Relaxed structures from a DFT study of a free-standing (10-10) film of 8 cation layers cut from α (corundum, R-3c) Al2O3; indexed on a 4.8 × 4.8 × 13.0 Å cell, 2×1 cell, bare, doped with 2 Mg for Al and 1 O vacancy per 123 Å² cell

They can include metastable forms, forms that only their symmetry keeps from distorting, and reference structures, such as a clean host or a free molecule. Many lattices were held, and may come from another functional. Learned potentials proposed many of the starting structures, and made any amorphous part.

A film (62 Al, 2 Mg and 95 O atoms), relaxed in r2SCAN+rVV10:
159
Lattice="9.4992 0 0 0 12.9631 0 0 0 25.6" pbc="T T F"
O 2.371 2.61 6.995
O 7.167 9.085 6.996
O 6.403 5.754 7.684
O 3.137 12.244 7.673
Al 2.356 1.043 7.787
Al 1.301 3.744 7.764
Al 7.184 7.517 7.789
Al 8.237 10.225 7.759
O 8.956 3.416 7.904
O 1.246 5.518 7.92
O 0.58 9.893 7.888
O 8.291 12.003 7.918
O 5.428 0.986 8.136
O 4.112 7.454 8.128
O 0.663 0.976 8.22
Al 7.436 4.336 8.236
O 8.872 7.453 8.233
Al 2.103 10.816 8.213
Al 6.929 0.095 8.399
Al 2.609 6.568 8.399
Al 5.131 6.11 9.108
Al 4.405 12.594 9.098
O 3.485 5.293 9.241
O 6.056 11.78 9.233
O 6.342 3.353 9.291
O 3.197 9.827 9.26
Al 9.477 12.701 9.35
O 7.965 1.096 9.448
O 3.309 1.205 9.352
Al 9.431 2.289 9.372
Al 0.062 6.219 9.367
O 1.572 7.572 9.446
O 6.23 7.678 9.352
Al 4.642 8.72 9.433
Al 0.109 8.774 9.37
Al 4.894 2.243 9.454
O 1.555 3.23 9.515
O 8.062 5.311 9.526
O 7.986 9.715 9.509
O 1.47 11.787 9.501
Al 2.511 4.531 10.627
Al 7.034 11.02 10.619
O 0.698 1.074 10.698
O 5.564 1.162 10.74
O 3.892 3.214 10.723
O 3.982 7.634 10.726
O 8.836 7.557 10.716
O 5.653 9.691 10.696
Al 2.344 1.918 10.784
O 8.573 3.169 10.804
O 0.861 5.393 10.836
O 5.598 5.447 10.815
Al 7.191 8.401 10.777
O 0.962 9.65 10.79
O 3.937 11.92 10.784
O 8.679 11.883 10.839
Al 7.185 1.904 10.905
Al 7.199 4.576 10.884
Al 2.356 8.379 10.896
Al 2.33 11.048 10.859
O 1.724 3.219 12.025
O 6.439 3.26 12.042
O 3.093 9.732 12.012
O 7.816 9.702 12.012
Al 0.01 0.198 12.138
Al 4.782 0.242 12.096
Al 0.105 4.061 12.077
Al 4.77 4.07 12.122
O 3.36 5.38 12.088
Al 4.771 6.711 12.083
Al 9.44 10.533 12.106
Al 4.761 10.553 12.065
O 6.182 11.872 12.072
O 3.14 1.07 12.238
O 8.128 5.383 12.202
Al 0.01 6.713 12.177
O 1.409 11.86 12.172
O 7.881 1.059 12.334
O 1.648 7.54 12.32
O 6.419 7.538 12.254
O 0.797 5.382 13.349
O 4.022 11.855 13.311
O 5.503 5.372 13.39
O 8.757 11.856 13.39
O 0.994 1.066 13.459
Al 2.46 2.382 13.525
Al 2.433 6.21 13.498
O 3.814 7.528 13.505
Al 7.117 8.86 13.5
Al 2.403 12.715 13.499
Al 7.112 12.695 13.515
O 5.707 1.084 13.552
Al 7.136 2.374 13.579
O 4.077 3.227 13.624
O 8.814 3.2 13.623
Al 7.141 6.229 13.563
O 8.559 7.549 13.556
Al 2.325 8.86 13.56
O 0.689 9.696 13.599
O 5.454 9.663 13.556
O 3.209 1.043 14.81
O 7.945 1.028 14.838
Al 0.069 1.878 14.767
Al 0.07 4.539 14.759
O 1.569 7.536 14.827
O 6.332 7.487 14.836
Al 0.051 11.009 14.834
Al 4.733 10.969 14.752
O 6.247 3.244 14.948
O 1.46 3.276 14.854
Al 4.723 4.489 14.855
O 7.951 5.329 14.927
Al 4.718 8.374 14.867
O 3.303 9.695 14.862
O 8.01 9.711 14.881
O 1.688 11.845 14.923
O 6.332 11.825 14.872
Al 4.846 1.897 15.044
O 3.099 5.375 14.991
Al 9.418 8.414 14.975
O 0.912 1.145 16.136
O 0.787 9.699 16.094
O 5.525 9.679 16.1
Al 7.009 10.691 16.097
O 3.962 3.227 16.183
Al 7.27 4.235 16.174
O 0.882 5.361 16.22
O 8.557 11.739 16.235
O 3.889 11.787 16.157
Al 2.387 0.184 16.297
O 8.682 3.117 16.316
Al 2.319 4.118 16.308
O 5.697 5.288 16.256
Al 2.264 6.721 16.315
O 3.875 7.528 16.296
Al 2.417 10.617 16.272
O 5.801 1.126 16.433
O 8.535 7.633 16.386
Al 7.438 0.308 16.485
Al 6.939 6.864 16.492
Al 4.928 12.757 17.214
Al 4.605 6.211 17.28
Al 9.336 6.337 17.279
Al 0.209 2.108 17.394
O 1.624 11.94 17.389
O 3.104 5.405 17.533
O 7.842 5.452 17.5
O 6.436 11.874 17.474
Mg 4.565 8.93 17.613
O 3.542 0.702 17.772
O 1.624 3.103 17.774
O 1.173 7.403 17.769
O 2.772 9.607 17.76
Al 9.451 11.878 17.824
O 8.664 0.691 17.927
Mg 3.455 2.537 17.942
O 5.809 7.35 17.868
Al 1.022 9.212 17.862
O 9.379 10.306 18.605

A film (62 Al, 2 Mg and 95 O atoms), relaxed in r2SCAN+rVV10:
159
Lattice="9.4992 0 0 0 12.9631 0 0 0 25.6" pbc="T T F"
O 2.328 2.599 6.993
O 7.127 9.083 7.018
O 6.366 5.758 7.695
O 3.096 12.227 7.689
Al 2.316 1.033 7.789
Al 1.264 3.741 7.763
Al 7.145 7.516 7.81
Al 8.198 10.219 7.784
O 8.92 3.416 7.905
O 1.212 5.517 7.929
O 0.539 9.885 7.918
O 8.256 11.993 7.938
O 5.391 0.967 8.138
O 4.073 7.454 8.148
O 0.627 0.966 8.233
Al 7.399 4.335 8.244
Al 2.061 10.806 8.242
O 8.832 7.453 8.256
Al 6.893 0.082 8.412
Al 2.569 6.568 8.418
Al 5.097 6.102 9.117
Al 4.369 12.584 9.105
O 6.298 3.348 9.274
O 3.449 5.294 9.258
O 3.15 9.814 9.297
O 6.021 11.771 9.256
O 3.276 1.198 9.35
Al 9.394 2.286 9.372
Al 0.025 6.215 9.383
O 6.189 7.676 9.374
Al 0.065 8.77 9.4
Al 9.439 12.699 9.376
O 7.93 1.089 9.453
Al 4.863 2.238 9.451
O 1.522 3.221 9.508
O 8.022 5.31 9.536
O 1.53 7.57 9.464
Al 4.601 8.711 9.458
O 7.943 9.711 9.536
O 1.433 11.785 9.526
Al 2.477 4.518 10.636
Al 6.997 11.016 10.647
O 0.66 1.069 10.713
O 5.532 1.151 10.737
O 3.866 3.21 10.72
O 8.793 7.558 10.74
O 5.609 9.684 10.726
Al 2.308 1.911 10.77
O 8.538 3.168 10.797
O 0.827 5.384 10.844
O 5.565 5.445 10.83
O 3.938 7.633 10.753
Al 7.15 8.398 10.804
O 0.919 9.653 10.822
O 3.899 11.912 10.795
Al 7.154 1.895 10.907
Al 7.173 4.581 10.904
Al 2.312 8.38 10.912
Al 2.286 11.053 10.888
O 8.64 11.879 10.866
O 1.701 3.215 12
O 6.412 3.251 12.031
O 7.766 9.709 12.045
Al 4.75 0.237 12.09
Al 0.076 4.049 12.08
Al 4.748 4.061 12.13
O 3.33 5.371 12.108
Al 4.746 6.701 12.091
O 3.05 9.733 12.053
Al 4.72 10.544 12.084
Al 9.392 10.542 12.138
O 6.136 11.85 12.108
Al 9.475 0.208 12.173
O 3.107 1.07 12.23
O 8.09 5.395 12.223
Al 9.459 6.712 12.203
O 1.368 11.862 12.205
O 7.845 1.039 12.338
O 1.595 7.541 12.329
O 6.368 7.559 12.276
O 3.953 11.872 13.3
O 0.773 5.371 13.364
O 5.477 5.398 13.411
O 8.72 11.844 13.428
O 5.695 1.043 13.546
O 0.962 1.058 13.503
Al 2.451 2.361 13.478
Al 2.385 6.192 13.489
O 3.731 7.512 13.509
Al 7.046 8.883 13.531
Al 2.343 12.729 13.544
Al 7.164 2.347 13.553
O 4.058 3.239 13.618
O 8.81 3.176 13.57
Al 7.121 6.244 13.626
O 8.507 7.572 13.584
Al 2.265 8.878 13.578
O 0.651 9.715 13.634
Al 7.076 12.666 13.584
O 5.374 9.672 13.65
O 1.468 3.26 14.748
Al 4.624 11.062 14.721
O 3.223 1.029 14.807
Al 0.034 4.474 14.762
O 6.243 7.548 14.815
O 1.496 7.558 14.802
O 7.944 0.992 14.869
Al 0.056 1.879 14.884
O 6.267 3.229 14.858
Al 4.759 4.538 14.905
O 8.013 5.369 14.93
Al 4.57 8.295 14.881
O 7.963 9.701 14.936
Al 0.037 11.02 14.883
O 6.264 11.729 14.922
Al 4.868 1.904 14.981
Al 9.35 8.428 15.006
O 3.312 9.717 14.951
O 1.684 11.844 14.989
O 3.069 5.384 15.098
O 3.987 3.227 16.086
O 8.78 3.209 16.137
Al 2.298 3.987 16.115
Al 7.283 4.22 16.055
O 0.773 9.684 16.132
O 0.975 1.25 16.231
Al 2.218 6.806 16.238
Al 7.001 10.723 16.235
O 5.759 5.205 16.251
O 0.917 5.334 16.261
O 3.819 7.511 16.329
O 8.56 11.733 16.277
O 3.917 11.802 16.258
Al 2.385 0.281 16.357
O 5.842 1.174 16.39
Al 2.409 10.648 16.397
O 8.412 7.612 16.469
Al 7.497 0.363 16.599
Al 6.65 7.7 16.57
O 5.865 9.355 16.609
Al 9.18 6.222 17.242
Al 4.954 12.878 17.244
O 1.678 12.004 17.475
O 6.424 11.959 17.511
O 3.646 1.032 17.745
Mg 0.298 2.274 17.661
O 7.798 5.154 17.733
O 1.108 7.318 17.726
O 2.105 3.372 17.783
Mg 4.398 8.582 17.825
O 2.717 9.56 17.842
Al 3.844 2.851 17.86
Al 0.969 9.155 17.889
Al 9.468 11.921 17.885
O 8.646 0.617 18.015
Al 5.921 5.356 18.005
O 5.873 7.136 18.101
O 4.98 3.994 18.585
O 9.375 10.306 18.607

A bulk crystal (MgO), relaxed in r2SCAN+rVV10 with the lattice free:
{"group": "Fm-3m", "cell": {"a": 4.187}, "sites": [["Mg", "4a", 0, 0, 0], ["O", "4b", 0, 0, 0.5]]}

A film (62 Al, 2 Mg and 95 O atoms), relaxed in r2SCAN+rVV10:
159
Lattice="9.4992 0 0 0 12.9631 0 0 0 25.6" pbc="T T F"
O 2.367 2.611 7.01
O 7.174 9.103 7.004
O 6.404 5.767 7.686
O 3.139 12.253 7.699
Al 2.356 1.048 7.809
Al 1.297 3.748 7.776
Al 7.188 7.531 7.791
Al 8.245 10.238 7.772
O 8.954 3.416 7.914
O 1.243 5.524 7.927
O 0.587 9.91 7.912
O 8.299 12.012 7.946
O 4.113 7.467 8.128
O 5.433 0.991 8.153
Al 7.435 4.345 8.236
O 8.876 7.466 8.235
Al 2.107 10.832 8.245
O 0.668 0.982 8.257
Al 6.935 0.102 8.421
Al 2.609 6.578 8.398
Al 5.129 6.125 9.11
Al 4.413 12.607 9.124
O 3.483 5.3 9.237
O 6.342 3.363 9.298
O 3.206 9.838 9.281
O 6.062 11.787 9.26
O 3.311 1.213 9.371
Al 9.428 2.301 9.396
Al 0.059 6.227 9.368
O 1.574 7.586 9.443
O 6.234 7.697 9.351
Al 4.652 8.733 9.441
Al 0.112 8.784 9.386
Al 9.484 12.712 9.395
O 7.969 1.102 9.472
Al 4.893 2.256 9.467
O 1.552 3.239 9.529
O 8.063 5.316 9.525
O 7.991 9.726 9.521
O 1.483 11.802 9.541
Al 2.504 4.545 10.626
Al 7.053 11.015 10.634
O 0.704 1.082 10.738
O 5.561 1.164 10.746
O 3.882 3.221 10.736
O 3.986 7.638 10.715
O 8.84 7.564 10.712
O 5.661 9.697 10.726
Al 2.345 1.932 10.801
O 8.571 3.177 10.823
O 0.856 5.405 10.846
O 5.597 5.461 10.81
Al 7.197 8.406 10.786
O 0.973 9.665 10.816
O 3.947 11.935 10.824
Al 7.183 1.911 10.923
Al 7.188 4.572 10.874
Al 2.367 8.392 10.883
Al 2.342 11.061 10.895
O 8.694 11.888 10.88
O 1.698 3.222 12.043
O 6.43 3.268 12.044
O 3.119 9.74 12.017
O 7.835 9.711 12.023
Al 4.769 0.255 12.099
Al 0.083 4.062 12.127
O 3.348 5.388 12.076
Al 4.769 6.714 12.073
Al 9.456 10.546 12.148
Al 4.781 10.553 12.109
O 6.187 11.862 12.091
Al 0.029 0.233 12.197
Al 4.755 4.074 12.153
O 8.119 5.378 12.192
Al 0.02 6.703 12.163
O 6.419 7.553 12.244
O 1.431 11.876 12.233
O 3.12 1.073 12.254
O 7.892 1.066 12.333
O 1.652 7.542 12.303
O 0.765 5.377 13.379
O 5.488 5.393 13.384
O 4.048 11.871 13.38
O 8.776 11.877 13.434
O 5.715 1.069 13.523
Al 2.413 2.424 13.541
Al 2.416 6.198 13.487
Al 7.137 6.224 13.511
O 3.819 7.548 13.471
O 8.577 7.548 13.522
Al 2.345 8.84 13.529
Al 7.165 8.864 13.521
Al 2.417 12.737 13.531
Al 7.116 12.697 13.458
O 0.986 1.064 13.574
Al 7.145 2.416 13.607
O 4.044 3.241 13.625
O 0.757 9.743 13.631
O 5.52 9.702 13.643
O 8.798 3.223 13.685
O 7.939 1.046 14.797
O 3.244 1.061 14.76
Al 9.467 4.564 14.827
O 6.355 7.514 14.792
O 1.57 7.555 14.808
O 8.112 9.716 14.844
O 3.364 9.754 14.767
Al 4.817 10.997 14.821
Al 4.843 1.969 14.945
O 6.183 3.239 14.92
O 1.433 3.257 14.912
Al 4.758 4.569 14.931
O 3.072 5.371 14.95
Al 4.737 8.344 14.851
Al 9.438 8.402 14.943
Al 0.018 11.034 14.921
Al 0.075 1.891 14.977
O 7.861 5.375 14.97
O 6.387 11.852 14.974
O 1.749 11.872 15.123
Al 7.193 0.088 16.091
O 3.907 3.198 16.142
O 0.841 9.765 16.137
Al 2.523 10.487 16.11
Al 2.58 0.32 16.218
O 0.811 5.394 16.237
Al 7.074 6.519 16.189
O 3.776 7.65 16.169
O 0.998 1.006 16.312
O 5.722 1.093 16.337
Al 2.275 4.148 16.31
Al 2.332 6.678 16.275
O 8.511 7.656 16.34
O 3.89 11.842 16.337
O 8.617 11.881 16.326
O 5.599 5.41 16.365
O 5.362 9.57 16.365
Mg 7.124 10.367 16.389
O 8.845 2.939 16.454
Mg 7.131 3.94 16.615
Al 9.336 6.435 17.346
O 2.965 5.447 17.434
Al 4.994 12.855 17.39
Al 4.32 8.572 17.537
Al 0.401 2.024 17.615
O 7.838 5.604 17.627
O 2.833 9.699 17.738
O 6.624 12.129 17.721
O 3.571 0.907 17.787
O 1.883 3.033 17.812
O 1.156 7.525 17.807
Al 3.69 2.754 17.902
Al 1.025 9.3 17.877
Al 4.645 5.561 17.957
Al 8.78 12.067 18.114
O 9.094 0.751 18.528
O 4.971 7.253 18.46
O 4.816 3.881 18.596
O 9.467 10.529 18.577

A film (62 Al, 2 Mg and 95 O atoms), relaxed in r2SCAN+rVV10:
159
Lattice="9.4992 0 0 0 12.9631 0 0 0 25.6" pbc="T T F"
O 2.33 2.628 6.993
O 7.135 9.106 7.008
O 6.365 5.782 7.692
O 3.104 12.256 7.681
Al 2.319 1.058 7.783
Al 1.261 3.764 7.763
Al 7.149 7.541 7.804
Al 8.21 10.239 7.773
O 8.917 3.434 7.9
O 1.209 5.539 7.932
O 0.552 9.908 7.909
O 8.265 12.015 7.931
O 5.398 0.997 8.133
O 4.076 7.478 8.148
O 0.63 0.991 8.228
Al 7.399 4.361 8.231
O 8.837 7.475 8.248
Al 2.073 10.833 8.232
Al 6.898 0.105 8.402
Al 2.572 6.59 8.413
Al 5.093 6.134 9.124
Al 4.378 12.613 9.104
O 6.026 11.79 9.241
O 3.276 1.227 9.344
O 6.301 3.379 9.283
O 3.444 5.318 9.261
O 3.166 9.847 9.289
O 7.93 1.114 9.446
Al 4.858 2.265 9.448
Al 9.391 2.308 9.373
Al 0.023 6.239 9.38
O 6.196 7.703 9.367
Al 0.078 8.794 9.393
Al 9.449 12.718 9.369
O 1.513 3.252 9.511
O 8.026 5.325 9.528
O 1.537 7.592 9.461
Al 4.613 8.741 9.459
O 7.955 9.732 9.526
O 1.444 11.806 9.519
Al 2.462 4.547 10.638
Al 7.014 11.03 10.627
O 0.662 1.089 10.703
O 5.525 1.169 10.722
O 3.848 3.232 10.725
O 8.803 7.573 10.727
O 3.946 7.655 10.744
O 5.624 9.706 10.732
Al 2.304 1.935 10.766
O 8.533 3.184 10.809
O 5.556 5.465 10.828
Al 7.162 8.422 10.801
O 0.938 9.67 10.817
O 3.91 11.945 10.797
Al 7.147 1.911 10.901
Al 7.152 4.576 10.871
O 0.818 5.414 10.862
Al 2.323 8.401 10.91
Al 2.309 11.067 10.875
O 8.652 11.9 10.858
O 1.668 3.233 12.007
O 6.389 3.271 12.023
O 7.797 9.721 12.039
O 3.083 9.752 12.04
Al 4.736 0.246 12.074
Al 0.051 4.07 12.11
Al 4.721 4.086 12.135
O 3.309 5.402 12.112
Al 4.727 6.738 12.102
Al 4.751 10.558 12.121
O 6.156 11.869 12.077
Al 9.486 0.22 12.158
O 3.092 1.08 12.224
O 8.088 5.386 12.196
Al 9.489 6.727 12.181
O 6.378 7.564 12.248
Al 9.424 10.554 12.157
O 1.39 11.879 12.19
O 7.851 1.068 12.32
O 1.624 7.553 12.325
O 4.015 11.875 13.342
O 0.733 5.39 13.407
O 5.454 5.409 13.397
O 8.743 11.876 13.417
O 0.944 1.079 13.493
O 5.671 1.072 13.493
Al 2.4 2.372 13.474
Al 2.374 6.232 13.501
Al 7.106 6.255 13.478
O 3.777 7.549 13.544
O 8.534 7.56 13.544
Al 2.372 12.719 13.523
Al 7.087 12.685 13.476
Al 7.096 2.385 13.563
O 3.987 3.27 13.616
Al 2.331 8.91 13.579
Al 7.119 8.911 13.56
O 0.701 9.733 13.633
O 8.74 3.227 13.654
O 5.463 9.713 13.666
O 3.184 1.066 14.779
O 7.899 1.056 14.815
O 6.133 3.246 14.841
O 1.394 3.273 14.764
Al 9.435 4.524 14.826
O 6.313 7.52 14.765
O 1.512 7.563 14.776
Al 4.78 11.054 14.811
Al 0.026 1.879 14.868
Al 4.805 1.922 14.921
Al 4.739 4.562 14.908
O 3.33 9.748 14.906
O 8.061 9.723 14.918
Al 0.001 11.057 14.938
O 6.384 11.862 14.946
O 7.862 5.381 14.989
Al 4.685 8.369 14.957
Al 9.404 8.463 14.958
O 1.695 11.862 14.967
O 3.014 5.391 15.1
O 3.914 3.284 16.122
Al 2.235 4.007 16.099
Al 7.056 6.583 16.092
O 0.846 9.693 16.149
Al 7.179 0.041 16.171
O 0.988 1.181 16.183
Al 2.174 6.806 16.214
O 3.947 11.878 16.228
Al 2.424 0.203 16.286
O 5.732 1.173 16.317
O 0.873 5.369 16.34
O 5.633 5.411 16.317
O 3.76 7.487 16.296
Al 2.482 10.639 16.315
O 8.897 3.103 16.382
Mg 7.13 3.895 16.39
O 8.521 7.588 16.351
O 5.417 9.409 16.438
O 8.655 11.898 16.37
Mg 7.122 10.422 16.603
Al 4.919 12.922 17.333
Al 9.258 6.38 17.393
O 1.798 11.934 17.447
Al 0.442 2.102 17.55
Al 4.358 8.502 17.601
O 6.414 12.089 17.61
O 1.934 3.23 17.737
O 7.62 5.655 17.729
O 3.598 1.049 17.791
O 1.182 7.396 17.789
O 2.879 9.514 17.804
Al 3.739 2.825 17.864
Al 1.069 9.241 17.907
Al 0.114 12.05 17.964
Al 5.498 5.587 18.111
O 9.297 0.779 18.474
O 5.165 7.232 18.516
O 4.814 4.041 18.561
O 9.449 10.37 18.607

A film (62 Al, 2 Mg and 95 O atoms), relaxed in r2SCAN+rVV10:
159
Lattice="9.4992 0 0 0 12.9631 0 0 0 25.8" pbc="T T F"
O 2.285 2.628 6.99
O 7.099 9.124 7.015
O 6.338 5.789 7.682
O 3.066 12.266 7.676
Al 2.278 1.064 7.789
Al 1.217 3.762 7.764
Al 7.12 7.549 7.795
Al 8.174 10.254 7.785
O 8.875 3.432 7.908
O 1.174 5.539 7.923
O 0.516 9.917 7.905
O 8.232 12.03 7.949
O 5.366 1.002 8.149
O 4.047 7.484 8.122
O 0.59 0.998 8.241
Al 7.359 4.364 8.233
O 8.808 7.483 8.237
Al 2.036 10.841 8.222
Al 6.867 0.117 8.429
Al 2.541 6.596 8.393
Al 5.064 6.14 9.104
Al 4.341 12.613 9.099
O 3.419 5.318 9.228
O 3.241 1.226 9.348
O 6.257 3.395 9.287
O 3.142 9.859 9.269
O 5.996 11.802 9.262
Al 9.345 2.311 9.385
Al 9.488 6.243 9.366
O 1.513 7.601 9.447
O 6.169 7.708 9.356
Al 4.588 8.748 9.432
Al 0.05 8.799 9.389
Al 9.416 12.724 9.381
O 7.888 1.122 9.484
Al 4.829 2.268 9.461
O 1.474 3.25 9.513
O 7.993 5.327 9.527
O 7.931 9.745 9.536
O 1.408 11.807 9.517
Al 2.439 4.562 10.611
O 0.62 1.088 10.716
O 3.805 3.235 10.719
O 8.779 7.582 10.714
O 3.926 7.656 10.712
O 5.605 9.707 10.719
Al 6.985 11.047 10.659
O 5.491 1.187 10.753
Al 2.268 1.937 10.767
O 8.488 3.186 10.827
O 0.794 5.422 10.83
O 5.526 5.467 10.815
Al 7.135 8.428 10.798
O 0.91 9.668 10.819
O 3.878 11.94 10.789
Al 7.116 4.578 10.875
Al 2.303 8.396 10.904
Al 2.275 11.055 10.863
O 8.619 11.909 10.88
Al 7.114 1.909 10.97
O 1.603 3.238 12.007
O 3.056 9.75 12.026
Al 4.719 0.237 12.082
O 6.353 3.274 12.074
Al 0.01 4.104 12.082
Al 4.683 4.101 12.128
O 3.287 5.409 12.067
Al 4.715 6.731 12.063
O 7.778 9.724 12.051
Al 4.724 10.558 12.08
O 6.128 11.881 12.113
Al 9.41 0.203 12.155
O 3.048 1.076 12.224
O 8.067 5.399 12.182
Al 9.466 6.748 12.17
O 6.369 7.551 12.243
Al 9.402 10.543 12.175
O 1.34 11.864 12.179
O 1.603 7.562 12.324
O 7.801 1.071 12.385
O 0.729 5.398 13.343
O 3.959 11.875 13.305
O 5.435 5.385 13.398
Al 2.329 12.724 13.448
O 0.898 1.076 13.472
Al 2.272 2.423 13.479
Al 2.376 6.225 13.497
Al 7.082 6.254 13.501
O 3.78 7.556 13.466
O 8.548 7.593 13.538
O 8.721 11.873 13.471
O 5.59 1.057 13.571
O 3.9 3.256 13.551
Al 2.312 8.869 13.585
Al 7.137 8.889 13.574
O 5.454 9.683 13.624
Al 7.076 12.731 13.639
Al 7.052 2.408 13.69
O 8.706 3.243 13.712
O 0.684 9.714 13.664
Al 4.588 2.065 14.734
Al 4.722 11.034 14.715
O 3.08 1.066 14.768
Al 9.478 1.855 14.806
Al 9.421 4.643 14.753
O 1.581 7.515 14.829
O 6.344 7.531 14.787
Al 4.721 8.343 14.811
O 7.838 1.093 14.873
O 1.3 3.252 14.898
O 7.831 5.397 14.915
O 3.349 9.753 14.861
O 6.305 11.786 14.949
O 1.661 11.861 14.93
O 6.032 3.144 14.998
Al 4.758 4.608 14.97
O 3.037 5.373 14.957
Al 9.442 8.405 15.014
O 8.025 9.751 14.973
Al 0.013 10.999 14.955
Al 2.26 0.17 16.136
O 3.844 3.217 16.067
O 3.922 11.861 16.135
O 0.769 1.113 16.213
Al 7.104 6.486 16.174
O 3.906 7.611 16.19
O 0.911 9.673 16.177
Al 2.215 4.104 16.291
O 0.746 5.256 16.262
Al 2.408 6.679 16.303
O 8.561 7.571 16.33
Al 2.512 10.596 16.292
Al 7.036 10.8 16.277
O 5.611 5.44 16.354
O 5.611 9.633 16.511
O 8.692 11.65 16.497
Mg 7.895 0.559 16.902
O 8.375 2.609 17.188
Mg 6.906 3.904 17.278
O 2.999 5.358 17.434
Al 9.353 6.372 17.351
O 1.9 11.97 17.434
Al 4.849 12.57 17.417
Al 4.506 8.574 17.545
O 6.47 12.149 17.55
O 4.085 1.079 17.708
O 7.821 5.626 17.685
O 1.274 7.359 17.746
Al 0.417 1.945 17.765
Al 3.807 2.8 17.828
O 1.952 2.915 17.812
O 3.008 9.555 17.753
Al 4.674 5.622 17.915
Al 1.233 9.115 17.923
Al 0.255 11.786 18.071
O 5.071 3.894 18.41
O 9.299 0.463 18.533
O 5.032 7.229 18.507
O 0.268 10.217 18.81

A film (62 Al, 2 Mg and 95 O atoms), relaxed in r2SCAN+rVV10:
159
Lattice="9.4992 0 0 0 12.9631 0 0 0 25.8" pbc="T T F"
O 2.393 2.635 7.019
O 7.202 9.117 7.062
O 6.444 5.798 7.737
O 3.168 12.264 7.704
Al 2.38 1.068 7.814
Al 1.328 3.772 7.792
Al 8.279 10.253 7.818
O 8.985 3.458 7.949
Al 7.223 7.551 7.855
O 0.618 9.915 7.943
O 1.285 5.547 7.953
O 8.333 12.028 7.968
O 5.461 1.002 8.154
O 4.16 7.49 8.165
O 0.691 1.008 8.257
Al 7.465 4.374 8.295
O 8.91 7.484 8.296
Al 2.14 10.839 8.259
Al 6.966 0.121 8.434
Al 2.651 6.599 8.426
Al 4.443 12.624 9.118
Al 5.17 6.149 9.151
O 6.361 3.379 9.312
O 3.53 5.319 9.26
O 3.243 9.85 9.31
O 6.093 11.797 9.263
O 3.338 1.233 9.374
Al 9.457 2.323 9.409
Al 0.101 6.242 9.414
O 6.279 7.716 9.421
Al 0.147 8.8 9.431
Al 0.016 12.735 9.398
O 7.993 1.133 9.479
Al 4.92 2.274 9.468
O 1.587 3.257 9.541
O 1.613 7.597 9.478
Al 4.7 8.75 9.474
O 1.512 11.822 9.541
O 8.09 5.347 9.591
O 8.031 9.746 9.577
Al 2.546 4.55 10.635
Al 7.085 11.047 10.646
O 0.724 1.106 10.733
O 5.588 1.185 10.745
Al 2.372 1.946 10.812
O 3.918 3.233 10.751
O 8.595 3.21 10.846
O 8.872 7.59 10.787
O 4.039 7.657 10.753
O 1.022 9.685 10.833
O 5.709 9.711 10.77
O 3.979 11.954 10.811
Al 7.202 1.947 10.93
O 0.893 5.41 10.867
O 5.646 5.496 10.856
Al 2.412 8.409 10.907
Al 7.234 8.431 10.886
Al 2.373 11.089 10.899
O 8.719 11.91 10.884
Al 7.233 4.63 10.965
O 3.168 9.765 12.049
Al 4.792 0.283 12.096
O 1.734 3.238 12.054
O 6.452 3.293 12.067
Al 0.13 4.086 12.112
O 3.413 5.395 12.077
Al 4.864 6.722 12.098
O 7.884 9.724 12.114
Al 4.823 10.589 12.108
O 6.217 11.882 12.091
Al 0.042 0.25 12.19
Al 4.78 4.07 12.186
Al 0.028 6.741 12.245
Al 0 10.575 12.164
O 1.45 11.902 12.211
O 3.141 1.089 12.264
O 7.903 1.084 12.336
O 8.142 5.426 12.306
O 1.689 7.559 12.318
O 6.482 7.586 12.379
O 4.061 11.889 13.325
O 0.826 5.391 13.37
Al 2.466 6.217 13.411
O 3.87 7.56 13.448
O 8.796 11.884 13.434
O 0.98 1.103 13.539
O 5.705 1.1 13.516
O 5.539 5.409 13.468
Al 7.143 12.726 13.482
Al 2.425 12.763 13.541
Al 2.427 2.402 13.565
Al 7.127 2.407 13.633
Al 2.42 8.908 13.557
O 0.792 9.738 13.61
O 4.045 3.24 13.65
O 8.792 3.235 13.682
Al 7.174 6.273 13.744
O 8.649 7.568 13.697
Al 7.256 8.931 13.674
O 5.568 9.714 13.732
O 3.219 1.029 14.833
O 7.908 1.063 14.82
Al 0.068 4.497 14.763
O 1.719 7.593 14.788
Al 4.76 8.339 14.775
Al 4.828 11.131 14.752
Al 0.035 1.885 14.94
O 1.444 3.256 14.901
O 6.166 3.26 14.931
Al 4.731 4.518 14.946
O 3.102 5.37 14.893
O 3.469 9.741 14.919
Al 0.035 11.121 14.948
O 6.415 11.88 14.903
Al 4.825 1.92 14.999
O 6.375 7.52 14.995
Al 0.14 8.536 14.979
O 1.78 11.897 14.978
O 8.171 9.669 15.074
O 8.079 5.449 15.15
O 0.946 9.87 16.018
Al 2.498 6.591 16.075
O 0.92 1.1 16.25
O 3.853 3.202 16.196
O 0.851 5.379 16.167
O 3.991 7.573 16.194
Al 7.179 12.954 16.161
Al 2.399 0.19 16.334
O 5.721 1.09 16.343
Al 2.538 10.626 16.299
O 4.045 11.703 16.295
O 8.687 11.959 16.335
Al 2.208 4.086 16.376
O 8.803 3.064 16.5
Mg 7.094 4.116 16.482
O 5.426 5.305 16.468
Al 8.886 6.231 16.656
O 0.049 7.818 16.833
Al 6.119 7.012 16.9
Mg 7.367 10.298 17.119
O 5.855 8.937 17.192
Al 4.953 12.831 17.358
O 2.83 5.512 17.451
O 1.804 11.834 17.486
Al 0.332 2.048 17.613
O 7.501 6.105 17.612
O 6.463 12.033 17.639
Al 0.78 9.241 17.66
O 3.544 0.849 17.77
O 1.824 3.028 17.833
Al 4.228 8.401 17.762
O 2.634 9.221 17.804
Al 3.586 2.601 17.925
Al 0.096 12.083 17.913
Al 4.454 5.277 18.06
O 9.13 10.349 18.357
O 4.934 6.931 18.479
O 9.257 0.711 18.559
O 4.578 3.714 18.781
